Relaxed crystal structures

Cs4MnAs2S8 (P-1), relaxed in HSE06:
{"group": "P-1", "cell": {"a": 9.543, "b": 9.691, "c": 11.605, "alpha": 104.69, "beta": 104.88, "gamma": 91.85}, "sites": [["Cs", "2i", 0.0703, 0.4798, 0.2536], ["Cs", "2i", 0.2382, 0.0146, 0.0447], ["Cs", "2i", 0.3745, 0.3202, 0.8815], ["Cs", "2i", 0.4016, 0.2569, 0.4856], ["Mn", "2i", 0.1467, 0.8665, 0.576], ["As", "2i", 0.047, 0.8934, 0.2821], ["As", "2i", 0.3604, 0.6938, 0.754], ["S", "2i", 0.0048, 0.2466, 0.9012], ["S", "2i", 0.0237, 0.1137, 0.2774], ["S", "2i", 0.0973, 0.1565, 0.612], ["S", "2i", 0.1912, 0.6025, 0.5817], ["S", "2i", 0.2602, 0.873, 0.3958], ["S", "2i", 0.2859, 0.6726, 0.9088], ["S", "2i", 0.3928, 0.9177, 0.7515], ["S", "2i", 0.4413, 0.4088, 0.2412]]}

Cs2MnS2 (Ibam), relaxed in HSE06:
{"group": "Ibam", "cell": {"a": 7.468, "b": 13.935, "c": 6.436}, "sites": [["Cs", "8j", 0.1622, 0.3512, 0], ["Mn", "4a", 0, 0, 0.25], ["S", "8j", 0.1754, 0.0946, 0]]}

CsMn4AsS3 (Cmcm), relaxed in HSE06:
{"group": "Cmcm", "cell": {"a": 5.905, "b": 15.525, "c": 11.827}, "sites": [["Cs", "4a", 0, 0, 0], ["Mn", "16h", 0.2469, 0.2425, 0.1276], ["As", "4c", 0, 0.1457, 0.25], ["S", "4c", 0, 0.8271, 0.25], ["S", "8f", 0, 0.3311, 0.0061]]}

Cs2Mn6GeS5 (Fmm2), relaxed in HSE06:
{"group": "Fmm2", "cell": {"a": 5.914, "b": 17.885, "c": 15.449}, "sites": [["Cs", "8c", 0, 0.1455, 0.25], ["Mn", "16e", 0.2427, 0.08, -0.0003], ["Mn", "8b", 0.25, 0.25, -0.0107], ["Ge", "4a", 0, 0, 0.099], ["S", "8c", 0, 0.3284, 0.0742], ["S", "4a", 0, 0, 0.4137], ["S", "8c", 0, 0.1686, 0.9075]]}

CsMn4AsS3 (Cmcm), relaxed in HSE06:
{"group": "Cmcm", "cell": {"a": 6.014, "b": 24.93, "c": 6.011}, "sites": [["Cs", "4c", 0, 0.25, 0.25], ["Mn", "16h", 0.2536, 0.1001, 0.0036], ["As", "4c", 0, 0.6606, 0.25], ["S", "4c", 0, 0.8496, 0.25], ["S", "4c", 0, 0.052, 0.25], ["S", "4c", 0, 0.448, 0.25]]}

MnS (P4/nmm), relaxed in HSE06:
{"group": "P4/nmm", "origin": 1, "cell": {"a": 4.258, "c": 4.965}, "sites": [["Mn", "2a", 0, 0, 0], ["S", "2c", 0, 0.5, 0.2412]]}

CsLiMnS2 (I-4m2), relaxed in HSE06:
{"group": "I-4m2", "cell": {"a": 4.163, "c": 14.141}, "sites": [["Cs", "2a", 0, 0, 0], ["Mn", "2c", 0, 0.5, 0.25], ["Li", "2d", 0, 0.5, 0.75], ["S", "4e", 0, 0, 0.3408]]}

CsMn4SbS3 (Cmcm), relaxed in HSE06:
{"group": "Cmcm", "cell": {"a": 5.958, "b": 16.371, "c": 12.026}, "sites": [["Cs", "4a", 0, 0, 0], ["Mn", "16h", 0.2502, 0.2417, 0.1262], ["Sb", "4c", 0, 0.1349, 0.25], ["S", "4c", 0, 0.8204, 0.25], ["S", "8f", 0, 0.3252, 0.009]]}

CsMn4AsS3 (P42/m), relaxed in HSE06:
{"group": "P4_2/m", "cell": {"a": 10.293, "c": 8.367}, "sites": [["Cs", "2a", 0, 0, 0], ["Cs", "2f", 0.5, 0.5, 0.25], ["Mn", "4j", 0.2012, 0.3568, 0], ["Mn", "4j", 0.3479, 0.8059, 0], ["Mn", "8k", 0.3097, 0.132, 0.2465], ["As", "4j", 0.4113, 0.2261, 0], ["S", "4j", 0.2108, 0.5989, 0], ["S", "8k", 0.102, 0.264, 0.247]]}

MnS (I4/m), relaxed in HSE06:
{"group": "I4/m", "cell": {"a": 10.162, "c": 4.036}, "sites": [["Mn", "8h", 0.2066, 0.3666, 0], ["S", "8h", 0.3973, 0.2196, 0]]}
